Relaxed structures: P4/mmm TiAlN2(110) [rock salt (100)] on Fm-3m Co(111)

3 cells of TiAlN2(110) on 10 of Co(111), with [001] along [1-21]; the film is strained by +2.0% and −0.2% in the plane and −0.3% along its normal. The learned potential PET-MAD placed the film on the substrate, for up to three pairs of terminations. DFT then relaxed up to 6 Å on each side of the interface, with the rest of the substrate held and the rest of the film rigid, and the same atoms of each slab alone.

The interface (18 Al, 60 Co, 36 N and 18 Ti atoms), relaxed in r2SCAN+rVV10:
132
Lattice="0 4.2894 0 -12.3824 0 0 0 0 35.84" pbc="T T F"
Co -11.144 0.715 6.573
Co -8.668 0.715 6.573
Co -6.191 0.715 6.573
Co -3.715 0.715 6.573
Co -1.238 0.715 6.573
Co -9.906 2.86 6.573
Co -7.429 2.86 6.573
Co -4.953 2.86 6.573
Co -2.477 2.86 6.573
Co 0 2.86 6.573
Co -9.906 1.43 8.595
Co -7.429 1.43 8.595
Co -4.953 1.43 8.595
Co -2.477 1.43 8.595
Co 0 1.43 8.595
Co -11.144 3.575 8.595
Co -8.668 3.575 8.595
Co -6.191 3.575 8.595
Co -3.715 3.575 8.595
Co -1.238 3.575 8.595
Co -9.906 0 10.617
Co -7.429 0 10.617
Co -4.953 0 10.617
Co -2.477 0 10.617
Co 0 0 10.617
Co -11.144 2.145 10.617
Co -8.668 2.145 10.617
Co -6.191 2.145 10.617
Co -3.715 2.145 10.617
Co -1.238 2.145 10.617
Co -8.653 0.649 12.645
Co -1.252 0.649 12.646
Co -11.143 0.683 12.612
Co -6.203 0.668 12.627
Co -3.699 0.665 12.63
Co -9.891 2.809 12.623
Co -7.439 2.794 12.641
Co -4.951 2.829 12.611
Co -2.466 2.792 12.641
Co -0.01 2.812 12.621
Co -9.852 1.309 14.622
Co -0.046 1.318 14.613
Co -4.946 1.368 14.554
Co -11.138 3.499 14.556
Co -6.24 3.473 14.622
Co -3.659 3.466 14.63
Co -1.252 3.427 14.741
Co -7.441 1.286 14.768
Co -2.462 1.287 14.791
Co -8.652 3.425 14.756
Co -11.137 2.028 16.41
Co -4.946 4.172 16.393
Co -12.339 4.151 16.548
Co -6.132 2.01 16.568
Co -3.78 2.006 16.602
Co -9.951 4.141 16.578
Co -7.366 4.087 16.825
Co -2.518 4.083 16.839
Co -8.751 1.948 16.909
Co -1.126 1.954 16.897
Ti -11.093 1.728 18.731
N -4.899 1.797 18.809
Al -4.901 3.875 18.754
N -9.019 1.801 18.909
Ti -6.965 1.762 18.91
Ti -2.845 1.764 18.916
N -0.792 1.801 18.905
Al -9.016 3.892 18.886
Al -0.79 3.891 18.877
N -11.089 3.94 19.046
N -6.977 3.935 19.047
N -2.83 3.937 19.049
Ti -9.04 1.757 20.935
Ti -4.903 1.753 20.934
Ti -0.762 1.757 20.934
N -11.093 1.773 20.95
N -6.966 1.762 20.964
N -2.836 1.763 20.966
Al -11.092 3.897 20.958
N -9.029 3.906 21.016
Al -6.954 3.905 20.966
N -4.902 3.904 21.015
Al -2.849 3.905 20.967
N -0.773 3.906 21.014
Ti -6.96 1.749 23.009
Ti -2.842 1.75 23.01
Ti -11.093 1.75 23.023
N -9.031 1.753 23.021
N -4.901 1.753 23.023
N -0.772 1.753 23.02
N -11.092 3.897 23.038
Al -9.029 3.893 23.011
N -6.964 3.895 23.036
Al -4.901 3.892 23.012
N -2.837 3.896 23.035
Al -0.772 3.893 23.01
N -11.093 1.751 25.066
Ti -9.029 1.75 25.089
N -6.966 1.751 25.066
Ti -4.901 1.75 25.089
N -2.838 1.751 25.066
Ti -0.774 1.75 25.089
Al -11.091 3.896 25.066
N -9.028 3.897 25.076
Al -6.963 3.896 25.066
N -4.901 3.897 25.076
Al -2.836 3.896 25.066
N -0.774 3.897 25.076
Ti -11.094 1.749 27.099
N -9.03 1.75 27.147
Ti -6.966 1.749 27.099
N -4.903 1.75 27.147
Ti -2.839 1.749 27.099
N -0.775 1.75 27.147
N -11.093 3.896 27.093
Al -9.028 3.896 27.113
N -6.966 3.896 27.093
Al -4.9 3.896 27.113
N -2.838 3.896 27.093
Al -0.773 3.896 27.113
Ti -9.029 1.751 29.099
Ti -4.901 1.751 29.099
Ti -0.774 1.751 29.099
Al -11.091 3.897 29.091
N -9.03 3.895 29.115
Al -6.963 3.897 29.091
N -4.902 3.895 29.115
Al -2.836 3.897 29.091
N -0.775 3.895 29.115
N -11.093 1.748 29.307
N -6.965 1.748 29.307
N -2.838 1.748 29.307

The strained slab of P4/mmm TiAlN2(110) [rock salt (100)] alone (18 Al, 36 N and 18 Ti atoms), relaxed in r2SCAN+rVV10:
72
Lattice="0 4.2894 0 -12.3824 0 0 0 0 24" pbc="T T F"
N -9.025 1.639 6.71
N -4.897 1.639 6.71
N -0.77 1.639 6.71
Ti -11.088 1.639 6.934
Ti -6.961 1.639 6.934
Ti -2.833 1.639 6.934
N -11.089 3.784 6.924
Al -9.025 3.785 6.934
N -6.961 3.784 6.924
Al -4.897 3.785 6.934
N -2.834 3.784 6.924
Al -0.77 3.785 6.934
N -11.089 1.639 8.889
Ti -9.025 1.639 8.898
N -6.961 1.639 8.889
Ti -4.897 1.639 8.898
N -2.834 1.639 8.889
Ti -0.77 1.639 8.898
Al -11.088 3.784 8.916
N -9.025 3.784 8.932
Al -6.961 3.784 8.916
N -4.897 3.784 8.932
Al -2.833 3.784 8.916
N -0.77 3.784 8.932
Ti -11.089 1.639 10.919
Ti -6.961 1.639 10.919
Ti -2.834 1.639 10.919
N -9.025 1.639 10.972
N -4.897 1.64 10.972
N -0.77 1.64 10.972
N -11.089 3.784 10.962
Al -9.025 3.784 10.97
N -6.961 3.784 10.962
Al -4.897 3.784 10.97
N -2.834 3.784 10.962
Al -0.77 3.784 10.97
N -11.089 1.639 13.01
Ti -9.025 1.638 13.033
N -6.962 1.639 13.01
Ti -4.898 1.638 13.033
N -2.834 1.639 13.01
Ti -0.77 1.638 13.033
Al -11.087 3.785 13.01
N -9.025 3.785 13.02
Al -6.959 3.785 13.01
N -4.897 3.785 13.02
Al -2.832 3.785 13.01
N -0.77 3.785 13.02
Ti -11.09 1.638 15.043
Ti -6.963 1.638 15.043
Ti -2.835 1.638 15.043
N -11.089 3.784 15.037
N -6.962 3.784 15.037
N -2.835 3.784 15.037
N -9.026 1.638 15.091
N -4.899 1.638 15.091
N -0.772 1.638 15.091
Al -9.024 3.784 15.057
Al -4.896 3.784 15.057
Al -0.769 3.784 15.057
Ti -9.025 1.639 17.044
Ti -4.898 1.639 17.044
Ti -0.77 1.639 17.044
Al -11.087 3.785 17.035
Al -6.96 3.785 17.035
Al -2.832 3.785 17.035
N -9.026 3.783 17.059
N -4.899 3.783 17.059
N -0.771 3.783 17.059
N -11.089 1.637 17.251
N -6.962 1.637 17.251
N -2.834 1.637 17.251
